Relaxed point defects in BaIr2Al2O7 (P63/m)

Each is one defect in a periodic cell, named by the atoms that it adds and removes. Nearby atoms may have rearranged, and its site needn't be the most stable one. Unless it was free, the lattice is the bulk crystal's, which may come from another functional.

Ba in place of one O atom (Al16Ba9Ir16O55, charge +2), loosely relaxed in r2SCAN:
96
Lattice="10.4184 0 0 5.2092 9.0226 0 0 0 13.3214" pbc="T T T"
Ir 2.53 1.526 0.048
Ir 7.782 1.498 0.008
Ir 5.195 6.008 0.011
Ir 10.307 3.175 0.075
Ir 10.306 5.843 0.107
O 4.326 1.487 1.127
O 6.963 3.048 1.091
O 12.082 3.063 1.141
O 4.319 4.49 1.143
O 7.01 5.942 1.068
O 14.722 7.573 1.08
O 6.901 8.991 1.113
O 12.102 9.005 1.119
O 9.505 1.574 1.19
O 12.099 6.016 1.177
O 9.468 7.447 1.22
Al 8.058 4.468 1.385
Al 10.378 0.049 1.485
Al 10.365 8.99 1.545
Al 13.019 4.518 1.571
Ba 5.27 3.001 3.248
O 8.164 4.545 3.202
O 12.899 4.557 3.326
Ba 7.473 7.531 3.267
Ba 13.247 7.79 3.309
O 10.449 8.875 3.309
O 15.621 9.021 3.314
Ba 10.575 2.689 3.373
Ba 10.452 6.026 3.359
Al 7.878 4.464 4.99
Al 5.188 0.007 5.068
Al 2.659 4.516 5.08
Al 5.222 9.007 5.135
O 6.961 3.004 5.42
O 4.396 4.485 5.438
O 7.004 5.959 5.44
O 4.349 1.515 5.46
O 9.594 1.49 5.548
O 1.764 3.047 5.547
O 9.608 4.47 5.477
O 12.197 6.036 5.485
O 9.527 7.501 5.47
O 14.747 7.529 5.51
O 6.951 8.995 5.504
O 12.129 8.989 5.519
Ir 2.622 1.497 6.622
Ir 7.812 1.494 6.612
Ir 5.229 2.997 6.632
Ir 5.235 5.998 6.585
Ir 10.436 6.007 6.637
Ir 10.448 3.001 6.702
Ir 7.814 7.49 6.66
Ir 13.028 7.519 6.691
O 6.093 4.518 7.733
O 3.516 5.977 7.747
O 8.681 0.026 7.787
O 0.904 1.481 7.794
O 6.08 1.474 7.759
O 3.486 2.996 7.767
O 8.669 2.989 7.764
O 11.306 4.542 7.784
O 8.713 5.98 7.758
O 6.052 7.51 7.76
O 11.264 7.504 7.782
O 8.679 9.011 7.762
Al 2.623 4.499 8.235
Al 7.812 4.495 8.206
Al 5.209 9.021 8.244
Al 10.406 9.015 8.239
O 10.41 0.011 9.992
Ba 2.562 1.499 10.008
Ba 7.792 1.496 9.982
O 7.774 4.517 9.957
O 13.003 4.506 9.99
Ba 5.192 6.017 9.961
Ba 10.393 6.033 10.001
O 10.393 8.99 9.993
Al 5.153 0.002 11.748
Al 7.74 4.501 11.699
Al 13.007 4.511 11.739
Al 15.577 9.013 11.742
O 3.421 0.058 12.206
O 6.067 1.488 12.173
O 3.406 3.003 12.223
O 8.61 3.029 12.203
O 6.014 4.524 12.162
O 11.249 4.532 12.197
O 8.655 5.957 12.19
O 13.866 5.997 12.215
O 6.042 7.499 12.165
O 13.835 8.996 12.176
O 11.164 1.486 12.309
O 11.117 7.504 12.304
Ir 5.188 3.001 13.28
Ir 7.788 7.497 13.268
Ir 12.942 7.502 13.296

Ba in place of one O atom (Al16Ba9Ir16O55, charge -2), loosely relaxed in r2SCAN:
96
Lattice="10.4184 0 0 5.2092 9.0226 0 0 0 13.3214" pbc="T T T"
Ir 7.847 1.521 0.033
Ir 5.223 5.993 0.004
Ir 9.921 3.714 1.03
O 4.332 4.504 1.135
O 6.973 5.967 1.093
O 12.239 6.059 1.112
O 14.734 7.506 1.099
O 6.905 8.977 1.109
O 12.129 8.979 1.128
O 4.33 1.488 1.158
O 6.8 2.909 1.193
O 1.889 2.952 1.189
O 9.534 7.485 1.184
O 9.513 1.467 1.278
Al 13.006 4.496 1.523
Al 10.397 9.014 1.538
Al 15.588 9.006 1.484
Al 7.792 4.376 1.596
Ba 10.369 5.801 3.136
Ba 13.171 7.722 3.243
Ba 10.991 2.431 3.348
Ba 5.154 3.015 3.264
O 12.976 4.613 3.322
Ba 7.506 7.48 3.25
O 5.205 8.823 3.331
O 10.432 8.941 3.305
O 7.537 4.695 3.355
Al 10.382 9.007 5.042
Al 7.753 4.479 5.062
Al 13.051 4.587 5.07
Al 5.184 8.96 5.116
O 4.328 1.498 5.481
O 9.582 1.463 5.538
O 6.909 2.977 5.485
O 4.348 4.509 5.488
O 9.516 4.464 5.46
O 12.138 6.071 5.461
O 9.491 7.499 5.458
O 14.706 7.496 5.539
O 6.913 8.989 5.516
O 12.112 9.001 5.502
O 12.187 3.132 5.607
O 6.957 6.004 5.574
Ir 2.588 1.513 6.619
Ir 7.803 1.488 6.608
Ir 5.197 2.999 6.647
Ir 5.199 6.001 6.635
Ir 10.39 6.005 6.609
Ir 10.411 3.011 6.686
Ir 7.802 7.504 6.679
Ir 12.983 7.526 6.675
O 3.455 0.027 7.742
O 6.078 1.496 7.735
O 3.449 2.989 7.746
O 13.868 5.995 7.74
O 11.206 7.529 7.749
O 8.678 0.012 7.759
O 0.869 1.494 7.799
O 8.647 2.985 7.77
O 6.086 4.504 7.759
O 11.275 4.544 7.788
O 8.691 5.976 7.756
O 6.051 7.507 7.773
Al 5.175 0.034 8.212
Al 2.606 4.497 8.216
Al 15.611 9.009 8.235
Al 7.811 4.497 8.252
O 5.146 0.127 9.937
O 2.759 4.478 9.933
Ba 2.587 1.53 10.04
Ba 7.813 1.464 10.047
O 7.778 4.584 9.98
Ba 5.24 5.98 10.007
O 15.555 8.912 9.954
Ba 10.408 6.044 10.058
Al 5.212 0.051 11.694
Al 2.631 4.535 11.69
Al 5.257 9.003 11.707
Al 7.842 4.462 11.773
O 0.986 1.369 12.039
O 8.54 2.907 12.015
O 11.377 4.68 11.989
O 11.381 7.654 11.978
O 3.534 6.027 12.133
O 8.703 9.003 12.149
O 8.749 0.049 12.196
O 6.092 1.509 12.198
O 3.433 3.008 12.16
O 6.08 4.508 12.192
O 8.723 5.978 12.166
O 6.089 7.461 12.15
Ir 13.032 7.543 13.216
Ir 2.564 1.5 13.299
Ir 5.171 2.987 13.291
Ir 10.488 5.935 13.302
Ir 7.839 7.47 13.264

Ba in place of one O atom (Al16Ba9Ir16O55, charge -4), loosely relaxed in r2SCAN:
96
Lattice="10.4184 0 0 5.2092 9.0226 0 0 0 13.3214" pbc="T T T"
Ir 2.547 1.514 0.026
Ir 7.842 1.503 0.036
Ir 9.867 3.749 1.042
O 4.312 4.525 1.126
O 6.983 5.979 1.057
O 12.22 6.076 1.093
O 14.715 7.502 1.075
O 6.934 8.947 1.115
O 4.343 1.439 1.155
O 6.793 2.86 1.189
O 9.53 7.415 1.187
O 12.094 8.983 1.165
O 9.497 1.406 1.307
O 1.894 2.971 1.273
Al 12.995 4.531 1.547
Al 5.201 8.963 1.485
Al 7.721 4.364 1.602
Al 10.37 8.95 1.566
Ba 5.041 2.936 3.262
O 7.116 4.668 3.26
O 12.99 4.736 3.338
Ba 10.442 5.78 3.262
Ba 7.535 7.399 3.269
Ba 13.178 7.776 3.282
O 5.285 8.684 3.293
O 10.355 8.84 3.337
Ba 10.846 2.384 3.384
O 9.31 4.074 4.791
Al 7.617 4.36 4.895
Al 2.665 4.584 5.092
Al 5.219 8.833 5.089
Al 10.351 8.88 5.102
O 9.459 1.199 5.358
O 6.803 2.873 5.407
O 4.326 1.406 5.51
O 12.186 3.137 5.503
O 4.379 4.506 5.48
O 9.594 7.304 5.51
O 4.279 7.399 5.512
O 6.952 8.934 5.501
O 12.083 8.925 5.509
O 7.058 5.92 5.589
O 12.199 5.983 5.664
Ir 10.273 3.264 6.38
Ir 7.789 1.465 6.547
Ir 2.525 1.546 6.592
Ir 5.168 2.983 6.639
Ir 5.258 5.999 6.622
Ir 7.878 7.459 6.691
Ir 13.009 7.529 6.731
Ir 10.54 5.776 6.891
O 8.589 3.068 7.543
O 3.421 0.064 7.745
O 3.4 3.03 7.708
O 6.071 7.582 7.732
O 8.708 0.066 7.759
O 6.102 1.57 7.756
O 11.216 1.639 7.753
O 6.084 4.49 7.756
O 3.587 6.075 7.807
O 8.705 5.977 7.866
O 11.283 7.745 7.883
Al 5.148 0.15 8.24
Al 10.439 0.095 8.187
Al 7.814 4.491 8.222
Al 2.784 4.582 8.362
O 11.508 4.785 8.374
O 5.208 9.003 9.93
O 5.05 0.322 9.966
Ba 7.798 1.488 9.987
Ba 2.505 1.648 10.023
O 3.257 4.41 10.019
O 7.772 4.471 9.97
Ba 5.373 6.056 9.995
Ba 10.332 6.249 10.062
Al 0.045 0.028 11.691
Al 5.167 0.145 11.704
Al 2.726 4.588 11.677
Al 7.861 4.412 11.769
O 11.454 4.76 11.864
O 8.559 2.856 12.004
O 11.34 7.75 11.999
O 0.958 1.412 12.096
O 3.549 6.115 12.129
O 3.455 0.022 12.16
O 8.741 0.052 12.153
O 6.108 1.556 12.205
O 3.387 3.027 12.25
O 6.103 4.499 12.215
O 8.702 5.946 12.156
O 6.081 7.509 12.155
Ir 13.013 7.572 13.221
Ir 5.161 2.993 13.309
Ir 10.491 5.914 13.274
Ir 5.227 6.011 13.32
Ir 7.844 7.465 13.257

Ba in place of one O atom (Al16Ba9Ir16O55, charge +1, atomic moments summing to 1 μB), loosely relaxed in r2SCAN:
96
Lattice="10.4184 0 0 5.2092 9.0226 0 0 0 13.3214" pbc="T T T"
Ir 2.531 1.533 0.044
Ir 5.198 5.986 0.02
Ir 10.265 3.176 0.163
Ir 10.273 5.86 0.2
O 6.978 3.056 1.079
O 7.022 5.932 1.062
O 14.72 7.519 1.121
O 6.893 8.988 1.105
O 12.088 9.009 1.098
O 4.317 1.538 1.179
O 9.501 1.495 1.179
O 12.074 3.048 1.17
O 4.293 4.495 1.173
O 12.097 6.043 1.209
O 9.458 7.53 1.225
Al 8.139 4.465 1.359
Al 10.378 -0.001 1.485
Al 5.155 0.016 1.553
Al 12.989 4.522 1.58
Ba 5.295 3.046 3.235
O 8.166 4.539 3.207
Ba 7.48 7.518 3.243
O 12.864 4.566 3.338
Ba 13.228 7.802 3.296
O 10.481 8.907 3.316
O 5.208 8.993 3.318
Ba 10.554 2.672 3.352
Ba 10.444 6.031 3.354
Al 7.88 4.464 4.988
Al 5.191 0.023 5.067
Al 2.639 4.514 5.083
Al 5.221 8.995 5.129
O 6.959 3.01 5.426
O 4.377 4.483 5.432
O 6.993 5.954 5.433
O 4.339 1.527 5.456
O 9.598 1.479 5.548
O 12.166 3.043 5.547
O 9.604 4.475 5.495
O 12.186 6.034 5.5
O 9.536 7.514 5.47
O 14.735 7.523 5.511
O 6.952 8.991 5.494
O 12.129 8.993 5.53
Ir 2.613 1.496 6.616
Ir 7.813 1.498 6.612
Ir 5.222 3.002 6.627
Ir 5.225 5.991 6.58
Ir 7.812 7.485 6.647
Ir 10.441 2.997 6.708
Ir 10.429 6.014 6.654
Ir 13.019 7.518 6.696
O 6.084 1.486 7.745
O 6.095 4.518 7.731
O 3.505 5.969 7.748
O 6.055 7.493 7.739
O 8.673 9.007 7.735
O 8.675 0.028 7.776
O 0.893 1.463 7.793
O 3.471 3.003 7.757
O 8.665 2.988 7.773
O 11.289 4.539 7.797
O 8.703 5.988 7.765
O 11.258 7.516 7.799
Al 5.185 0.013 8.226
Al 2.606 4.496 8.25
Al 7.814 4.498 8.217
Al 5.203 8.995 8.228
O 5.126 0.071 9.964
Ba 2.566 1.488 10.025
Ba 7.819 1.478 10.001
O 7.774 4.515 9.962
O 12.992 4.505 10.003
Ba 5.174 5.989 9.971
O 5.161 8.933 9.963
Ba 10.403 6.048 10.069
Al 5.186 0.05 11.72
Al 7.747 4.497 11.708
Al 5.195 8.967 11.716
Al 12.973 4.508 11.763
O 0.874 1.386 12.146
O 6.016 4.518 12.149
O 11.25 7.599 12.118
O 3.462 0.068 12.228
O 6.072 1.548 12.162
O 3.408 3.013 12.236
O 8.615 3.026 12.203
O 11.253 4.543 12.24
O 8.655 5.951 12.207
O 13.871 5.983 12.223
O 6.052 7.441 12.156
O 13.875 8.986 12.186
Ir 7.786 1.494 13.318
Ir 5.186 3.021 13.294
Ir 7.794 7.502 13.265
Ir 12.948 7.496 13.284

Ba in place of one O atom (Al16Ba9Ir16O55, charge -1, atomic moments summing to 1 μB), loosely relaxed in r2SCAN:
96
Lattice="10.4184 0 0 5.2092 9.0226 0 0 0 13.3214" pbc="T T T"
Ir 7.857 1.54 0.043
Ir 5.226 6.003 0.011
Ir 9.796 3.666 0.823
O 6.971 5.986 1.106
O 12.22 6.029 1.108
O 14.724 7.515 1.099
O 6.911 8.975 1.106
O 12.143 9.004 1.135
O 4.33 1.482 1.169
O 6.794 2.903 1.22
O 1.878 2.982 1.209
O 4.368 4.507 1.158
O 9.555 7.455 1.181
O 9.518 1.471 1.286
Al 2.638 4.497 1.533
Al 10.4 9.005 1.538
Al 15.598 9.004 1.483
Al 7.76 4.395 1.582
Ba 10.366 5.823 3.164
Ba 10.915 2.487 3.337
Ba 5.159 2.989 3.291
O 12.942 4.615 3.32
O 7.641 4.692 3.346
Ba 7.507 7.502 3.265
Ba 13.191 7.74 3.257
O 5.219 8.864 3.33
O 10.436 8.891 3.304
Al 10.385 8.998 5.047
Al 7.77 4.48 5.068
Al 13.046 4.581 5.073
Al 5.185 8.964 5.125
O 9.537 4.459 5.449
O 12.134 6.074 5.443
O 9.493 7.484 5.442
O 4.33 1.487 5.479
O 9.584 1.47 5.531
O 6.914 2.983 5.478
O 4.345 4.509 5.482
O 14.71 7.495 5.53
O 6.913 8.991 5.516
O 12.117 9.003 5.494
O 12.183 3.115 5.587
O 6.958 5.999 5.56
Ir 2.589 1.509 6.622
Ir 7.805 1.49 6.604
Ir 5.197 2.997 6.644
Ir 5.201 5.999 6.632
Ir 10.396 6.003 6.605
Ir 10.418 3.008 6.688
Ir 7.802 7.499 6.674
Ir 12.985 7.526 6.668
O 3.451 0.021 7.747
O 8.684 0.009 7.747
O 6.079 1.494 7.729
O 3.453 2.986 7.745
O 8.693 5.972 7.742
O 13.872 5.997 7.736
O 11.205 7.536 7.739
O 0.872 1.491 7.801
O 8.648 2.987 7.769
O 6.084 4.502 7.757
O 11.287 4.543 7.78
O 6.056 7.505 7.774
Al 5.17 0.036 8.215
Al 2.616 4.497 8.217
Al 15.614 9.005 8.239
Al 7.809 4.499 8.254
O 5.155 0.123 9.946
O 2.76 4.481 9.938
Ba 7.799 1.439 10.016
Ba 2.577 1.533 10.047
O 7.783 4.611 9.983
Ba 5.242 5.981 10.012
Ba 10.417 6.052 10.02
O 15.541 8.915 9.962
Al 5.206 0.051 11.703
Al 2.628 4.533 11.691
Al 5.248 9.013 11.712
Al 7.853 4.465 11.77
O 8.532 2.883 11.965
O 11.363 4.662 11.972
O 11.334 7.631 12.027
O 0.97 1.382 12.064
O 3.49 0.003 12.172
O 8.734 0.051 12.222
O 6.109 1.498 12.22
O 3.435 3.016 12.182
O 6.1 4.512 12.221
O 3.52 6.023 12.161
O 8.752 5.993 12.157
O 6.088 7.475 12.166
Ir 13.014 7.539 13.236
Ir 2.557 1.515 13.315
Ir 5.178 2.984 13.305
Ir 10.474 5.883 13.301
Ir 7.847 7.478 13.266

Ba in place of one O atom (Al16Ba9Ir16O55, charge -3, atomic moments summing to 1 μB), loosely relaxed in r2SCAN:
96
Lattice="10.4184 0 0 5.2092 9.0226 0 0 0 13.3214" pbc="T T T"
Ir 2.545 1.529 0.043
Ir 7.854 1.521 0.055
Ir 9.74 3.67 0.848
O 4.362 4.53 1.139
O 6.99 5.995 1.053
O 12.198 6.04 1.087
O 14.706 7.502 1.07
O 6.944 8.944 1.108
O 4.346 1.428 1.162
O 6.783 2.853 1.214
O 9.537 7.385 1.195
O 12.107 9.004 1.169
O 9.504 1.396 1.31
O 1.929 2.996 1.317
Al 5.215 8.948 1.48
Al 7.681 4.38 1.592
Al 2.641 4.543 1.564
Al 10.373 8.937 1.567
Ba 5.049 2.92 3.29
O 7.15 4.677 3.257
O 12.992 4.766 3.342
Ba 10.44 5.781 3.302
Ba 7.534 7.409 3.286
Ba 13.194 7.811 3.306
O 5.3 8.706 3.288
O 10.363 8.803 3.339
Ba 10.831 2.403 3.364
O 9.316 4.069 4.77
Al 7.623 4.363 4.902
Al 2.674 4.592 5.098
Al 5.217 8.839 5.094
Al 10.354 8.877 5.11
O 9.428 1.194 5.301
O 6.802 2.879 5.406
O 4.331 1.4 5.515
O 12.195 3.135 5.483
O 4.386 4.511 5.489
O 9.593 7.293 5.492
O 4.29 7.399 5.513
O 6.947 8.944 5.505
O 12.086 8.929 5.505
O 7.065 5.921 5.593
O 12.192 5.994 5.642
Ir 10.281 3.27 6.368
Ir 7.793 1.471 6.536
Ir 2.527 1.551 6.594
Ir 5.17 2.982 6.644
Ir 5.266 6.004 6.629
Ir 7.88 7.463 6.689
Ir 13.013 7.532 6.719
Ir 10.534 5.784 6.875
O 8.592 3.083 7.522
O 8.719 0.066 7.739
O 11.212 1.641 7.743
O 3.404 3.029 7.714
O 6.085 7.584 7.744
O 3.415 0.069 7.757
O 6.109 1.569 7.76
O 6.081 4.489 7.764
O 3.588 6.077 7.802
O 11.267 7.742 7.847
O 8.708 5.982 7.862
Al 10.444 0.096 8.191
Al 5.146 0.151 8.238
Al 7.814 4.496 8.219
Al 2.785 4.583 8.36
O 11.508 4.785 8.351
Ba 7.796 1.477 9.948
O 15.605 9.02 9.938
O 5.081 0.289 9.975
Ba 2.496 1.655 10.025
O 3.236 4.419 10.026
O 7.779 4.483 9.969
Ba 5.366 6.055 9.997
Ba 10.346 6.255 10.033
Al 0.036 0.042 11.698
Al 5.161 0.141 11.717
Al 2.712 4.584 11.684
Al 7.869 4.411 11.761
O 11.431 4.735 11.864
O 8.557 2.834 11.969
O 0.94 1.431 12.124
O 8.724 5.954 12.145
O 11.274 7.715 12.08
O 3.443 0.051 12.167
O 8.726 0.051 12.184
O 6.128 1.541 12.221
O 6.119 4.497 12.235
O 3.532 6.104 12.158
O 6.082 7.525 12.159
O 3.388 3.036 12.266
Ir 12.99 7.562 13.244
Ir 5.166 2.984 13.318
Ir 10.466 5.855 13.286
Ir 5.234 6.02 13.318
Ir 7.853 7.473 13.251

Ba in place of one Ir atom (Al16Ba9Ir15O56, charge -1), loosely relaxed in r2SCAN:
96
Lattice="10.4184 0 0 5.2092 9.0226 0 0 0 13.3214" pbc="T T T"
Ir 5.208 6.011 0.024
Ir 2.612 1.477 0.064
Ir 7.796 1.51 0.059
Ir 10.436 6.027 0.062
O 6.93 3.067 1.109
O 6.933 6.045 1.149
O 12.217 5.997 1.11
O 14.739 7.489 1.15
O 6.902 8.974 1.116
O 4.382 1.519 1.159
O 4.374 4.503 1.151
O 9.517 7.542 1.156
O 12.149 8.98 1.156
O 9.349 1.333 1.445
O 1.985 2.914 1.445
O 9.503 4.77 1.442
Al 2.669 4.508 1.643
Al 7.781 4.567 1.643
Al 5.175 8.964 1.644
Al 10.419 9.021 1.586
Ba 5.192 3.002 3.321
Ba 10.415 3.004 3.349
Ba 7.827 7.5 3.322
Ba 13.029 7.54 3.32
O 10.417 9.02 3.334
O 7.626 4.481 3.378
O 13.088 4.687 3.378
O 5.327 8.872 3.379
Al 7.777 4.502 5.101
Al 13.033 4.545 5.102
Al 5.232 8.993 5.102
Al 10.418 9.02 5.074
O 4.351 1.499 5.522
O 9.598 1.494 5.532
O 6.921 3.005 5.547
O 12.138 3.051 5.53
O 4.345 4.472 5.536
O 9.518 4.472 5.53
O 6.975 6.036 5.538
O 12.169 6.036 5.547
O 9.548 7.526 5.521
O 14.725 7.53 5.537
O 6.956 8.998 5.546
O 12.147 9.013 5.521
Ir 2.598 1.508 6.624
Ir 7.824 1.5 6.625
Ir 5.208 6.01 6.608
Ir 10.414 6.001 6.624
Ir 5.205 2.997 6.683
Ir 10.418 3.007 6.711
Ir 7.825 7.52 6.684
Ir 13.017 7.529 6.684
O 6.089 4.522 7.75
O 6.061 7.518 7.749
O 3.484 0.032 7.785
O 8.705 0.027 7.754
O 0.891 1.492 7.829
O 6.1 1.476 7.784
O 3.438 3.008 7.751
O 8.661 2.99 7.828
O 11.286 4.535 7.83
O 3.478 5.998 7.75
O 8.695 5.981 7.751
O 11.251 7.509 7.783
Al 2.613 4.512 8.222
Al 7.807 4.513 8.222
Al 5.211 9.012 8.222
Al 10.419 9.02 8.223
O 2.797 4.468 9.946
O 7.75 4.694 9.945
Ba 5.207 6.01 9.906
O 15.505 8.875 9.946
Ba 7.787 1.382 9.986
Ba 2.722 1.537 9.985
Ba 10.328 6.097 9.982
O 10.418 9.02 9.982
Al 7.678 4.539 11.68
Al 2.699 4.612 11.681
Al 5.253 8.887 11.682
Al 10.42 9.021 11.75
O 1.124 1.182 11.967
O 8.283 2.945 11.961
O 11.435 4.889 11.961
O 5.968 4.551 12.131
O 3.563 6.089 12.131
O 6.097 7.398 12.131
O 3.496 0.009 12.191
O 8.758 0.038 12.236
O 6.077 1.479 12.189
O 3.398 3.049 12.24
O 8.68 5.93 12.237
O 11.266 7.529 12.189
Ba 10.417 3.005 13.14
Ir 5.195 3.02 13.287
Ir 7.809 7.5 13.288
Ir 13.042 7.527 13.288

Al in place of one O atom (Al17Ba8Ir16O55, charge +1), loosely relaxed in r2SCAN:
96
Lattice="10.4184 0 0 5.2092 9.0226 0 0 0 13.3214" pbc="T T T"
Ir 7.801 1.489 0.011
Ir 10.297 3.168 0.049
Ir 5.203 6.013 0.026
Ir 2.53 1.515 0.059
O 4.334 1.512 1.096
O 6.92 3.01 1.059
O 12.064 3.063 1.133
O 4.315 4.479 1.091
O 7.032 5.938 1.074
O 14.713 7.563 1.109
O 6.926 8.959 1.137
O 12.139 9.004 1.135
O 9.529 1.579 1.19
O 12.059 5.975 1.172
O 9.625 7.463 1.252
Al 7.955 4.424 1.477
Al 10.39 0.039 1.563
Al 5.213 0.056 1.593
Al 2.619 4.474 1.603
Al 10.448 6.093 2.341
O 7.904 4.381 3.248
O 5.214 0.079 3.329
Ba 5.256 3.029 3.326
O 2.681 4.488 3.334
O 15.616 9.019 3.337
Ba 10.474 2.914 3.421
Ba 7.668 7.534 3.372
Ba 13.132 7.616 3.408
Al 7.858 4.479 5.023
Al 0.005 0.007 5.115
Al 5.196 0.003 5.079
Al 2.632 4.521 5.085
O 4.357 1.513 5.534
O 6.939 3.021 5.512
O 4.365 4.485 5.521
O 9.565 4.456 5.531
O 6.99 5.982 5.477
O 12.214 6.037 5.526
O 9.51 7.536 5.504
O 14.755 7.546 5.543
O 6.939 9.01 5.533
O 12.137 8.991 5.539
O 9.58 1.502 5.56
O 12.159 3.046 5.558
Ir 2.609 1.506 6.645
Ir 7.81 1.498 6.637
Ir 5.227 6.011 6.617
Ir 10.426 6.015 6.588
Ir 5.217 3.003 6.689
Ir 10.429 3.005 6.717
Ir 7.81 7.506 6.679
Ir 13.031 7.521 6.708
O 3.455 0.005 7.793
O 8.686 0.03 7.82
O 0.894 1.483 7.828
O 6.089 1.482 7.803
O 3.466 2.992 7.811
O 8.663 2.981 7.801
O 6.077 4.534 7.78
O 11.307 4.552 7.778
O 3.517 5.996 7.788
O 8.704 5.978 7.754
O 6.053 7.513 7.801
O 11.251 7.518 7.771
Al 5.19 0.001 8.227
Al 2.618 4.509 8.224
Al 7.806 4.497 8.202
Al 5.211 9.021 8.263
Ba 10.396 6.034 9.894
Ba 2.563 1.498 9.999
Ba 7.802 1.485 9.978
O 7.78 4.509 9.955
O 13.013 4.528 9.981
Ba 5.198 6.025 9.959
O 5.213 9.016 10.023
O 10.375 8.995 9.983
Al 7.745 4.497 11.69
Al 13.016 4.508 11.718
Al 10.372 9.017 11.729
Al 15.602 9.006 11.772
O 11.233 4.49 12.114
O 8.657 5.987 12.114
O 3.439 0.046 12.22
O 6.083 1.463 12.173
O 3.381 2.992 12.207
O 8.605 3.02 12.182
O 6.025 4.542 12.156
O 13.871 5.99 12.223
O 6.091 7.506 12.212
O 11.173 7.494 12.22
O 13.862 8.971 12.203
O 11.175 1.485 12.316
Ir 5.181 2.997 13.249
Ir 10.326 5.848 13.255
Ir 7.829 7.484 13.281
Ir 12.957 7.497 13.305

Al in place of one O atom (Al17Ba8Ir16O55, charge -1), loosely relaxed in r2SCAN:
96
Lattice="10.4184 0 0 5.2092 9.0226 0 0 0 13.3214" pbc="T T T"
Ir 2.629 1.491 0.041
Ir 10.495 3.197 -0.001
Ir 5.206 6.042 0.009
Ir 7.881 1.562 0.052
O 12.337 5.959 0.9
O 4.418 1.461 1.09
O 6.936 3.038 1.144
O 4.365 4.481 1.091
O 6.905 6.065 1.124
O 9.662 7.4 1.125
O 14.748 7.6 1.083
O 12.195 8.995 1.102
O 9.647 1.624 1.162
O 1.782 3.015 1.151
O 6.971 8.987 1.157
Al 10.428 0.051 1.557
Al 2.651 4.495 1.589
Al 10.469 8.988 1.561
Al 7.704 4.563 1.786
Al 10.013 5.662 2.18
O 5.189 0.009 3.31
Ba 5.112 2.947 3.339
O 2.776 4.517 3.335
Ba 12.985 7.451 3.292
O 15.597 9.002 3.325
Ba 10.405 2.9 3.372
Ba 7.69 7.532 3.385
O 7.182 4.51 3.47
Al 7.668 4.497 5.128
Al 13.002 4.517 5.073
Al 10.4 8.998 5.061
Al 15.573 8.992 5.082
O 9.544 1.478 5.549
O 12.1 3.036 5.52
O 9.421 4.457 5.532
O 12.15 6.019 5.531
O 9.483 7.542 5.538
O 14.703 7.504 5.531
O 6.879 8.981 5.547
O 12.129 8.984 5.52
O 4.35 1.477 5.557
O 6.885 2.965 5.609
O 4.288 4.466 5.601
O 6.934 6.055 5.612
Ir 2.565 1.5 6.625
Ir 10.368 6 6.598
Ir 7.793 1.474 6.659
Ir 5.174 2.985 6.732
Ir 10.373 3.004 6.692
Ir 5.171 6.004 6.661
Ir 7.786 7.529 6.729
Ir 12.988 7.504 6.699
O 3.445 0.053 7.81
O 6.094 1.487 7.817
O 11.276 1.501 7.801
O 3.398 2.968 7.794
O 8.638 2.977 7.824
O 6.064 4.522 7.821
O 11.261 4.532 7.786
O 8.675 5.99 7.809
O 13.866 5.997 7.808
O 6.026 7.51 7.811
O 11.206 7.512 7.77
O 13.889 9.013 7.829
Al 5.179 0.02 8.225
Al 13.002 4.493 8.218
Al 10.407 0.002 8.252
Al 7.798 4.496 8.262
Ba 10.42 6.05 9.943
O 5.165 0.07 9.964
Ba 2.584 1.502 10.019
Ba 7.836 1.518 10.019
O 2.667 4.468 9.954
O 7.811 4.506 10.012
Ba 5.241 6.028 9.983
O 5.246 9.018 9.999
Al 5.241 0.047 11.709
Al 2.71 4.509 11.694
Al 0.04 0.003 11.751
Al 7.825 4.529 11.777
O 11.375 4.486 12.03
O 11.329 7.583 12.04
O 3.526 6.044 12.057
O 3.529 0.011 12.203
O 8.736 0.106 12.169
O 0.895 1.449 12.242
O 6.167 1.501 12.182
O 3.48 2.98 12.172
O 8.717 3.066 12.223
O 6.088 4.553 12.188
O 8.748 5.999 12.163
O 6.114 7.525 12.202
Ir 10.56 5.879 13.195
Ir 13.068 7.556 13.186
Ir 5.246 3.003 13.283
Ir 7.87 7.491 13.302
